Relaxed point defects in Si2SnGeRb4 (I-4)

Each is one defect in a periodic cell, named by the atoms that it adds and removes. Nearby atoms may have rearranged, and its site needn't be the most stable one. Unless it was free, the lattice is the bulk crystal's, which may come from another functional.

Ge in place of one Rb atom (Ge9Rb31Si16Sn8, charge +1), relaxed in r2SCAN+rVV10:
64
Lattice="-11.1021 0 0 0 -11.1021 0 0 0 18.163" pbc="T T T"
Rb -1.015 -3.957 0.073
Rb -4.439 -10.204 0.179
Rb -9.916 -6.892 0.215
Si -0.888 -9.883 0.862
Sn -4.856 -4.183 0.956
Sn -6.141 -6.808 1.06
Si -10.584 -0.727 1.088
Rb -8.212 -9.625 2.33
Rb -2.636 -7.104 2.344
Rb -8.299 -3.745 2.292
Rb -2.668 -1.528 2.445
Si -10.363 -6.53 3.737
Si -0.554 -4.473 3.698
Ge -6.103 -1.062 3.677
Ge -4.79 -9.957 3.752
Rb -1.205 -9.659 4.43
Rb -9.709 -1.313 4.535
Rb -6.89 -6.86 4.639
Rb -4.106 -4.239 4.613
Si -0.937 -6.125 5.422
Si -9.982 -4.832 5.401
Ge -6.58 -10.432 5.549
Ge -4.353 -0.646 5.548
Rb -3.919 -8.182 6.713
Rb -7.027 -2.84 6.693
Rb -9.41 -8.193 6.801
Rb -1.578 -2.826 6.794
Sn -1.207 -10.361 8.117
Si -6.512 -6.182 8.247
Si -4.502 -4.842 8.246
Sn -9.744 -0.659 8.155
Rb -9.597 -4.36 8.92
Rb -6.636 -9.653 9.049
Rb -1.401 -6.637 8.971
Rb -4.352 -1.352 9.039
Si -4.829 -6.524 9.938
Si -6.187 -4.502 9.942
Sn -10.347 -9.753 10.226
Sn -0.645 -1.246 10.225
Rb -2.885 -9.447 11.31
Rb -8.107 -1.562 11.337
Rb -8.019 -7.168 11.425
Rb -3.042 -3.827 11.401
Ge -10.517 -4.612 12.51
Si -6.112 -9.999 12.699
Ge -0.762 -6.748 12.692
Si -4.828 -0.961 12.706
Rb -4.393 -6.912 13.543
Rb -6.866 -3.974 13.536
Rb -9.621 -10.023 13.87
Rb -1.347 -1.281 13.893
Si -4.437 -10.386 14.394
Ge -1.307 -4.984 14.44
Si -6.484 -0.552 14.388
Ge -10.124 -6.437 14.502
Ge -10.164 -3.949 14.937
Rb -1.721 -8.605 15.882
Rb -7.095 -8.57 16.035
Rb -4 -2.456 16.018
Sn -6.749 -5.002 17.003
Rb -8.209 -1.789 17.083
Sn -4.11 -6.268 17.175
Si -1.021 -0.584 17.412
Si -10.202 -10.232 17.479

Ge in place of one Rb atom (Ge9Rb31Si16Sn8, charge +3), relaxed in r2SCAN+rVV10:
64
Lattice="-11.1021 0 0 0 -11.1021 0 0 0 18.163" pbc="T T T"
Rb -9.865 -6.861 0.006
Rb -1.158 -4.16 0.048
Rb -4.265 -9.994 0.066
Si -10.411 -1.08 0.814
Si -0.607 -10.184 0.903
Sn -6.165 -6.876 1.043
Sn -4.791 -4.301 1.005
Rb -8.318 -3.922 2.301
Rb -8.288 -9.507 2.428
Rb -2.647 -7.187 2.359
Rb -2.747 -1.663 2.474
Ge -6.18 -1.064 3.52
Ge -4.797 -9.988 3.61
Si -10.42 -6.583 3.61
Si -0.584 -4.499 3.616
Rb -9.713 -1.379 4.517
Rb -1.293 -9.701 4.57
Rb -6.898 -6.841 4.651
Rb -4.124 -4.316 4.655
Si -0.961 -6.154 5.341
Si -10 -4.904 5.297
Ge -6.589 -10.43 5.421
Ge -4.433 -0.71 5.41
Rb -3.966 -8.209 6.695
Rb -7.047 -2.871 6.656
Rb -9.447 -8.187 6.794
Rb -1.584 -2.881 6.783
Sn -1.252 -10.38 8.123
Sn -9.77 -0.65 8.095
Si -6.544 -6.197 8.154
Si -4.522 -4.872 8.183
Rb -9.621 -4.403 8.862
Rb -6.677 -9.65 9.036
Rb -1.431 -6.638 8.987
Rb -4.357 -1.373 8.966
Si -4.87 -6.569 9.846
Si -6.218 -4.547 9.878
Sn -10.385 -9.773 10.21
Sn -0.635 -1.3 10.172
Rb -7.982 -1.644 11.222
Rb -2.966 -9.504 11.288
Rb -8.025 -7.122 11.422
Rb -3.172 -3.867 11.39
Ge -10.857 -4.725 12.318
Ge -0.69 -7.005 12.58
Si -6.128 -10.026 12.798
Si -4.897 -1.006 12.797
Rb -4.462 -6.807 13.41
Rb -9.578 -10.072 13.697
Rb -1.393 -1.327 13.666
Rb -7.96 -3.664 14.116
Ge -10.202 -6.594 14.439
Si -4.418 -10.435 14.47
Si -6.502 -0.543 14.538
Ge -0.636 -4.711 14.632
Rb -1.739 -8.553 15.703
Rb -4.011 -2.778 15.729
Rb -7.096 -8.432 15.851
Ge -10.157 -1.605 16.55
Sn -4.152 -6.322 17.133
Sn -6.764 -4.943 17.114
Si -10.138 -10.361 17.303
Si -1.157 -0.617 17.358
Rb -6.939 -1.332 18.034

Ge in place of one Rb atom (Ge9Rb31Si16Sn8, charge -1), relaxed in r2SCAN+rVV10:
64
Lattice="-11.1021 0 0 0 -11.1021 0 0 0 18.163" pbc="T T T"
Rb -9.884 -6.808 0.007
Rb -4.361 -10.026 0.094
Si -0.724 -9.927 0.675
Si -10.559 -0.918 0.805
Sn -4.711 -4.26 0.992
Sn -6.158 -6.834 1.137
Rb -2.559 -7.137 2.28
Rb -8.309 -3.899 2.266
Rb -8.304 -9.498 2.494
Rb -2.673 -1.636 2.476
Si -0.527 -4.541 3.64
Ge -6.166 -1.079 3.595
Ge -4.786 -10.009 3.697
Si -10.342 -6.602 3.682
Rb -1.254 -9.691 4.391
Rb -9.727 -1.397 4.443
Rb -4.073 -4.324 4.597
Rb -6.853 -6.892 4.67
Si -9.957 -4.909 5.348
Si -0.912 -6.188 5.372
Ge -6.574 -10.466 5.506
Ge -4.397 -0.743 5.465
Rb -3.88 -8.275 6.717
Rb -7.013 -2.916 6.662
Rb -9.386 -8.248 6.794
Rb -1.551 -2.921 6.774
Sn -1.143 -10.433 8.012
Si -6.499 -6.238 8.121
Si -4.441 -4.953 8.115
Sn -9.688 -0.794 8.07
Rb -9.582 -4.45 8.939
Rb -6.647 -9.695 9.147
Rb -1.336 -6.733 9.089
Rb -4.306 -1.434 9.054
Si -4.826 -6.618 9.806
Si -6.116 -4.573 9.806
Sn -10.281 -9.876 10.116
Sn -0.612 -1.335 10.109
Rb -2.869 -9.517 11.314
Rb -2.983 -4.013 11.396
Rb -7.999 -1.891 11.413
Rb -8.056 -7.056 11.48
Ge -10.639 -4.825 12.346
Ge -0.947 -6.928 12.642
Si -6.122 -10.02 12.731
Si -4.843 -0.98 12.717
Rb -4.517 -6.737 13.491
Rb -9.631 -9.966 13.681
Rb -1.364 -1.497 13.658
Ge -10.178 -6.477 14.323
Ge -1.163 -4.988 14.345
Si -4.435 -10.42 14.419
Si -6.495 -0.58 14.425
Rb -8.638 -3.411 14.686
Rb -1.634 -8.562 15.683
Rb -4.05 -2.789 15.681
Rb -7.118 -8.388 15.816
Ge -10.486 -0.993 16.409
Sn -6.703 -4.954 17.142
Sn -4.156 -6.38 17.21
Si -9.777 -10.117 17.617
Si -1.502 -0.687 17.567
Rb -1.025 -4.034 17.808
Rb -7.156 -1.317 17.863

Ge in place of one Rb atom (Ge9Rb31Si16Sn8, charge -3), relaxed in r2SCAN+rVV10:
64
Lattice="-11.1021 0 0 0 -11.1021 0 0 0 18.163" pbc="T T T"
Rb -4.103 -9.912 0.01
Rb -1.073 -4.094 0.051
Si -0.591 -10.003 0.784
Si -10.381 -0.939 0.834
Sn -4.747 -4.177 0.957
Sn -6.22 -6.735 1.114
Rb -2.701 -7.11 2.245
Rb -2.61 -1.468 2.345
Rb -8.341 -3.847 2.377
Rb -8.36 -9.408 2.531
Si -10.611 -6.255 3.433
Ge -6.129 -1.126 3.535
Ge -4.801 -10.018 3.58
Si -0.818 -4.224 3.615
Rb -1.306 -9.499 4.393
Rb -9.705 -1.248 4.52
Rb -4.344 -4.388 4.636
Si -1.104 -6.02 5.211
Si -10.21 -4.688 5.232
Ge -6.51 -10.526 5.436
Ge -4.306 -0.724 5.36
Rb -8.327 -7.464 5.753
Rb -4.122 -8.043 6.554
Rb -6.969 -2.935 6.666
Rb -1.634 -2.71 6.787
Ge -10.322 -9.926 6.934
Sn -1.648 -10.289 8.191
Si -6.463 -6.071 8.312
Si -4.395 -4.799 8.361
Sn -9.423 -0.953 8.352
Rb -1.304 -6.712 8.739
Rb -6.756 -9.559 8.852
Rb -9.653 -4.468 9.018
Rb -4.467 -1.352 9.19
Sn -10.304 -9.556 9.672
Si -4.791 -6.548 9.961
Si -6.07 -4.485 10.06
Sn -0.723 -1.352 10.096
Rb -2.829 -9.452 11.375
Rb -8.113 -7.114 11.369
Rb -2.739 -4.018 11.452
Rb -8.194 -1.722 11.474
Ge -0.592 -6.696 12.72
Ge -10.341 -4.509 12.733
Si -6.147 -10.11 12.758
Si -4.847 -1.048 12.85
Rb -9.701 -9.809 13.425
Rb -4.164 -6.943 13.48
Rb -6.766 -4.183 13.56
Rb -1.377 -1.387 13.73
Si -4.521 -10.444 14.52
Ge -9.897 -6.3 14.541
Si -6.574 -0.638 14.488
Ge -0.999 -4.933 14.578
Rb -1.522 -8.452 15.761
Rb -9.506 -2.633 15.769
Rb -7.181 -8.431 15.85
Rb -3.853 -2.647 15.869
Sn -4.278 -6.256 17.093
Sn -6.829 -4.78 17.157
Si -10.021 -10.412 17.255
Si -0.966 -0.62 17.309
Rb -9.872 -6.955 18.129
Rb -6.951 -1.112 18.146

Ge in place of one Rb atom (Ge9Rb31Si16Sn8, charge +2, atomic moments summing to 0.4 μB), relaxed in r2SCAN+rVV10:
64
Lattice="-11.1021 0 0 0 -11.1021 0 0 0 18.163" pbc="T T T"
Rb -4.262 -9.993 0.026
Si -10.425 -1.051 0.832
Si -0.619 -10.149 0.904
Sn -4.769 -4.325 1.026
Sn -6.179 -6.889 1.078
Rb -8.322 -3.938 2.298
Rb -8.292 -9.504 2.431
Rb -2.647 -7.195 2.361
Rb -2.743 -1.671 2.456
Ge -6.183 -1.067 3.532
Ge -4.786 -9.996 3.609
Si -10.421 -6.594 3.6
Si -0.581 -4.508 3.597
Rb -9.71 -1.4 4.503
Rb -1.29 -9.704 4.558
Rb -6.903 -6.847 4.668
Rb -4.122 -4.318 4.662
Si -0.966 -6.158 5.326
Si -10 -4.913 5.285
Ge -6.577 -10.424 5.425
Ge -4.424 -0.713 5.413
Rb -3.947 -8.211 6.711
Rb -7.037 -2.872 6.669
Rb -9.441 -8.191 6.796
Rb -1.583 -2.89 6.779
Sn -1.233 -10.385 8.101
Si -6.534 -6.186 8.145
Sn -9.75 -0.693 8.073
Si -4.488 -4.888 8.17
Rb -9.613 -4.403 8.885
Rb -1.404 -6.662 9.042
Rb -4.338 -1.385 9.019
Rb -6.668 -9.649 9.076
Si -4.866 -6.576 9.835
Si -6.179 -4.536 9.858
Sn -0.626 -1.312 10.137
Sn -10.343 -9.809 10.16
Rb -2.917 -9.497 11.321
Rb -7.99 -1.71 11.279
Rb -8.064 -7.072 11.424
Rb -3.079 -3.932 11.401
Ge -10.728 -4.736 12.351
Ge -0.851 -6.877 12.638
Si -6.106 -10.025 12.796
Si -4.88 -1.011 12.799
Rb -4.512 -6.752 13.427
Rb -9.596 -9.984 13.659
Rb -1.332 -1.395 13.652
Rb -8.14 -3.587 14.277
Ge -10.185 -6.503 14.398
Si -4.406 -10.437 14.475
Ge -0.908 -4.824 14.538
Si -6.493 -0.546 14.535
Rb -1.719 -8.487 15.656
Rb -4.011 -2.841 15.676
Rb -7.107 -8.406 15.818
Ge -10.154 -1.568 16.574
Sn -6.742 -4.958 17.136
Sn -4.165 -6.365 17.177
Si -10.142 -10.334 17.319
Si -1.161 -0.591 17.364
Rb -6.925 -1.341 18.029
Rb -9.864 -6.844 18.105
Rb -1.154 -4.168 18.12

Ge in place of one Rb atom (Ge9Rb31Si16Sn8, charge -2, atomic moments summing to 0.4 μB), relaxed in r2SCAN+rVV10:
64
Lattice="-11.1021 0 0 0 -11.1021 0 0 0 18.163" pbc="T T T"
Rb -6.942 -1.108 0.004
Rb -1.076 -4.089 0.059
Si -0.585 -10.003 0.774
Si -10.375 -0.94 0.819
Sn -4.761 -4.204 0.965
Sn -6.224 -6.736 1.116
Rb -2.695 -7.115 2.24
Rb -2.616 -1.47 2.341
Rb -8.336 -3.859 2.381
Rb -8.36 -9.407 2.526
Si -10.605 -6.251 3.449
Ge -4.819 -10.022 3.577
Si -0.818 -4.228 3.629
Ge -6.131 -1.142 3.554
Rb -1.299 -9.498 4.376
Rb -9.722 -1.249 4.489
Rb -4.35 -4.399 4.637
Si -1.103 -6.026 5.223
Si -10.213 -4.684 5.251
Ge -6.524 -10.531 5.443
Ge -4.312 -0.72 5.368
Rb -8.347 -7.473 5.773
Rb -4.139 -8.031 6.524
Rb -6.96 -2.951 6.647
Rb -1.651 -2.725 6.769
Ge -10.351 -9.977 6.953
Sn -1.679 -10.287 8.168
Si -6.451 -6.067 8.317
Sn -9.399 -0.974 8.349
Si -4.393 -4.801 8.364
Rb -1.32 -6.725 8.736
Rb -6.738 -9.556 8.866
Rb -9.632 -4.484 9.025
Rb -4.496 -1.349 9.185
Sn -10.322 -9.603 9.715
Si -4.786 -6.546 9.971
Si -6.063 -4.483 10.07
Sn -0.696 -1.271 10.073
Rb -2.852 -9.431 11.372
Rb -8.108 -7.113 11.379
Rb -2.726 -4.01 11.429
Rb -8.168 -1.727 11.483
Ge -0.589 -6.668 12.686
Ge -10.323 -4.491 12.721
Si -6.15 -10.103 12.762
Si -4.843 -1.04 12.847
Rb -9.714 -9.819 13.458
Rb -4.166 -6.934 13.486
Rb -6.762 -4.185 13.565
Rb -1.377 -1.374 13.721
Si -4.506 -10.429 14.509
Ge -9.898 -6.29 14.522
Si -6.552 -0.631 14.502
Ge -0.988 -4.918 14.56
Rb -1.518 -8.428 15.764
Rb -9.492 -2.635 15.78
Rb -7.183 -8.435 15.858
Rb -3.857 -2.647 15.891
Sn -4.286 -6.265 17.09
Si -10.024 -10.411 17.238
Sn -6.831 -4.792 17.151
Si -0.962 -0.618 17.296
Rb -9.876 -6.946 18.137
Rb -4.084 -9.912 18.158

Si in place of one Rb atom (Ge8Rb31Si17Sn8, charge +1), relaxed in r2SCAN+rVV10:
64
Lattice="-11.1021 0 0 0 -11.1021 0 0 0 18.163" pbc="T T T"
Rb -0.991 -3.958 0.031
Rb -4.44 -10.215 0.189
Rb -9.9 -6.888 0.242
Si -0.887 -9.872 0.868
Sn -4.832 -4.186 0.969
Sn -6.116 -6.81 1.074
Si -10.578 -0.714 1.094
Rb -8.185 -9.64 2.331
Rb -2.622 -7.099 2.346
Rb -8.278 -3.727 2.289
Rb -2.649 -1.534 2.45
Si -10.347 -6.536 3.747
Si -0.536 -4.478 3.689
Ge -6.085 -1.067 3.688
Ge -4.774 -9.96 3.758
Rb -1.195 -9.657 4.43
Rb -9.7 -1.309 4.542
Rb -6.878 -6.864 4.644
Rb -4.092 -4.245 4.622
Si -0.92 -6.116 5.429
Si -9.963 -4.825 5.393
Ge -6.561 -10.435 5.559
Ge -4.333 -0.648 5.553
Rb -3.909 -8.18 6.717
Rb -7.018 -2.838 6.696
Rb -9.403 -8.197 6.805
Rb -1.566 -2.826 6.794
Sn -1.202 -10.365 8.12
Si -6.51 -6.187 8.249
Sn -9.739 -0.661 8.161
Si -4.504 -4.843 8.253
Rb -9.59 -4.358 8.896
Rb -1.398 -6.634 8.984
Rb -4.352 -1.353 9.036
Rb -6.634 -9.656 9.056
Si -4.827 -6.528 9.94
Si -6.192 -4.51 9.95
Sn -10.35 -9.762 10.237
Sn -0.645 -1.255 10.225
Rb -2.899 -9.459 11.306
Rb -8.019 -7.169 11.42
Rb -3.064 -3.82 11.408
Rb -8.118 -1.563 11.353
Ge -10.557 -4.655 12.455
Si -6.12 -9.99 12.708
Ge -0.781 -6.791 12.71
Si -4.843 -0.956 12.712
Rb -4.404 -6.909 13.541
Rb -6.9 -3.97 13.568
Rb -9.623 -9.995 13.882
Rb -1.354 -1.262 13.894
Si -4.439 -10.381 14.395
Ge -1.327 -4.986 14.418
Si -6.49 -0.539 14.401
Ge -10.134 -6.4 14.508
Si -10.24 -3.964 14.785
Rb -1.727 -8.601 15.892
Rb -4.02 -2.441 16.031
Rb -7.085 -8.567 16.053
Sn -6.745 -4.991 17.031
Rb -8.323 -1.833 16.994
Sn -4.105 -6.259 17.168
Si -1.019 -0.572 17.419
Si -10.2 -10.217 17.486

Si in place of one Rb atom (Ge8Rb31Si17Sn8, charge -1), relaxed in r2SCAN+rVV10:
64
Lattice="-11.1021 0 0 0 -11.1021 0 0 0 18.163" pbc="T T T"
Rb -10.018 -6.839 0.017
Rb -4.537 -10.238 0.142
Rb -1.187 -3.969 0.227
Si -0.849 -9.891 0.935
Sn -6.291 -6.837 1.062
Sn -4.868 -4.282 1.13
Si -10.581 -0.788 1.055
Rb -8.327 -3.614 2.208
Rb -8.255 -9.659 2.26
Rb -2.684 -7.138 2.357
Rb -2.688 -1.494 2.518
Si -10.39 -6.484 3.649
Si -0.586 -4.432 3.734
Ge -6.076 -1.007 3.733
Ge -4.751 -9.907 3.784
Rb -1.162 -9.618 4.46
Rb -9.686 -1.299 4.545
Rb -6.894 -6.795 4.599
Rb -4.065 -4.2 4.73
Si -9.916 -4.812 5.311
Ge -6.586 -10.326 5.529
Si -0.863 -6.104 5.451
Ge -4.367 -0.555 5.648
Rb -3.803 -8.117 6.743
Rb -6.909 -2.77 6.749
Rb -9.353 -8.143 6.814
Rb -1.508 -2.83 6.876
Sn -1.16 -10.343 8.092
Sn -9.702 -0.675 8.15
Si -6.331 -6.116 8.197
Si -4.3 -4.798 8.303
Rb -9.399 -4.319 8.738
Rb -6.542 -9.694 9.019
Rb -1.249 -6.676 9.101
Rb -4.254 -1.388 9.273
Si -4.69 -6.524 9.917
Si -6.034 -4.498 9.953
Sn -10.283 -9.742 10.167
Sn -0.605 -1.209 10.223
Rb -7.803 -7.262 11.304
Rb -2.826 -9.462 11.403
Rb -8.213 -1.648 11.476
Rb -2.77 -3.941 11.639
Ge -10.566 -5.353 11.767
Si -6.104 -10.084 12.719
Si -4.825 -1.036 12.865
Ge -0.958 -6.837 13.114
Rb -4.389 -6.923 13.591
Rb -6.888 -4.07 13.58
Si -10.425 -3.789 13.584
Rb -9.687 -9.786 13.751
Rb -1.391 -1.096 13.994
Ge -9.791 -6.187 14.213
Si -4.486 -10.386 14.485
Si -6.537 -0.554 14.488
Ge -0.889 -5.07 15.035
Rb -7.188 -8.503 15.969
Rb -1.747 -8.482 15.995
Rb -4.07 -2.504 16.101
Rb -9.059 -2.172 16.382
Sn -4.25 -6.266 17.214
Sn -6.816 -4.853 17.159
Si -10.264 -10.287 17.445
Si -1.147 -0.566 17.505

Si in place of one Rb atom (Ge8Rb31Si17Sn8, charge -3), relaxed in r2SCAN+rVV10:
64
Lattice="-11.1021 0 0 0 -11.1021 0 0 0 18.163" pbc="T T T"
Rb -1.079 -4.128 0.076
Rb -6.96 -1.107 0.086
Si -0.608 -10.044 0.827
Si -10.404 -0.986 0.865
Sn -4.786 -4.279 0.998
Sn -6.259 -6.814 1.079
Rb -2.731 -7.148 2.234
Rb -2.667 -1.505 2.344
Rb -8.306 -3.965 2.422
Rb -8.459 -9.384 2.636
Ge -4.861 -10.039 3.533
Si -10.65 -6.265 3.457
Si -0.86 -4.237 3.621
Ge -6.177 -1.154 3.607
Rb -1.39 -9.506 4.409
Rb -9.697 -1.367 4.378
Rb -4.396 -4.376 4.721
Si -1.175 -6.03 5.205
Si -10.283 -4.705 5.266
Ge -6.536 -10.489 5.441
Ge -4.326 -0.69 5.363
Rb -8.486 -7.518 5.905
Rb -4.12 -8.053 6.528
Si -10.384 -10.286 6.774
Rb -7.022 -2.78 6.788
Rb -1.565 -2.545 6.766
Sn -1.48 -10.224 8.316
Si -6.428 -6.007 8.267
Si -4.382 -4.711 8.374
Rb -1.423 -6.511 8.734
Sn -9.363 -0.7 8.678
Rb -6.495 -9.559 8.936
Sn -10.02 -8.938 9.033
Rb -9.663 -4.409 9.017
Rb -4.327 -1.324 9.251
Si -4.783 -6.484 9.947
Si -6.075 -4.437 10.047
Sn -0.713 -1.383 10.193
Rb -8.049 -7.012 11.346
Rb -2.801 -9.431 11.401
Rb -2.749 -4.022 11.515
Rb -8.08 -1.867 11.568
Rb -9.821 -9.851 12.588
Ge -0.59 -6.666 12.697
Si -6.132 -10.169 12.756
Ge -10.315 -4.508 12.771
Si -4.807 -1.09 12.892
Rb -4.145 -6.988 13.482
Rb -6.709 -4.255 13.625
Rb -1.351 -1.418 13.816
Si -4.497 -10.448 14.518
Ge -9.878 -6.369 14.521
Si -6.534 -0.663 14.528
Ge -0.947 -4.965 14.625
Rb -1.448 -8.51 15.723
Rb -7.328 -8.545 15.76
Rb -9.482 -2.594 15.771
Rb -3.864 -2.66 15.946
Sn -4.337 -6.291 17.058
Sn -6.872 -4.804 17.184
Si -10.053 -10.462 17.284
Si -0.992 -0.659 17.353
Rb -4.104 -9.91 18.112
Rb -9.9 -6.995 18.127

Si in place of one Rb atom (Ge8Rb31Si17Sn8, charge -2, atomic moments summing to 0.4 μB), loosely relaxed in r2SCAN+rVV10:
64
Lattice="-11.1021 0 0 0 -11.1021 0 0 0 18.163" pbc="T T T"
Rb -1.067 -4.104 0.054
Rb -6.957 -1.102 0.071
Si -0.599 -10.005 0.756
Si -10.383 -0.937 0.804
Sn -4.767 -4.236 0.977
Sn -6.22 -6.779 1.073
Rb -2.705 -7.126 2.223
Rb -2.633 -1.49 2.342
Rb -8.302 -3.949 2.416
Rb -8.395 -9.36 2.621
Si -10.605 -6.288 3.482
Ge -4.856 -10.055 3.558
Si -0.808 -4.254 3.628
Ge -6.154 -1.175 3.604
Rb -1.358 -9.513 4.341
Rb -9.705 -1.318 4.392
Rb -4.342 -4.388 4.655
Si -1.135 -6.042 5.221
Si -10.235 -4.714 5.282
Ge -4.318 -0.712 5.385
Ge -6.538 -10.534 5.463
Rb -8.555 -7.568 6.015
Rb -4.176 -8.016 6.48
Rb -6.982 -2.967 6.658
Rb -1.595 -2.672 6.776
Si -10.486 -10.227 6.874
Sn -1.691 -10.269 8.182
Si -6.439 -6.063 8.325
Si -4.391 -4.781 8.367
Sn -9.372 -0.953 8.379
Rb -1.372 -6.664 8.723
Rb -6.603 -9.565 8.931
Rb -9.639 -4.471 9.081
Rb -4.46 -1.369 9.184
Sn -10.237 -9.44 9.469
Si -4.77 -6.517 9.985
Si -6.061 -4.464 10.07
Sn -0.641 -1.181 10.139
Rb -2.806 -9.394 11.383
Rb -8.087 -7.093 11.378
Rb -2.702 -3.963 11.433
Rb -8.128 -1.713 11.488
Ge -0.563 -6.639 12.664
Ge -10.3 -4.463 12.737
Si -6.136 -10.086 12.753
Si -4.823 -1.019 12.835
Rb -9.725 -9.812 13.322
Rb -4.143 -6.909 13.48
Rb -6.738 -4.167 13.571
Rb -1.368 -1.371 13.767
Si -4.478 -10.4 14.483
Ge -9.882 -6.283 14.517
Si -6.518 -0.608 14.508
Ge -0.971 -4.913 14.557
Rb -1.504 -8.417 15.742
Rb -7.205 -8.448 15.834
Rb -9.474 -2.621 15.783
Rb -3.871 -2.638 15.898
Sn -4.283 -6.262 17.068
Sn -6.831 -4.794 17.147
Si -10.062 -10.43 17.194
Si -0.997 -0.638 17.306
Rb -4.102 -9.918 18.121
Rb -9.877 -6.974 18.135
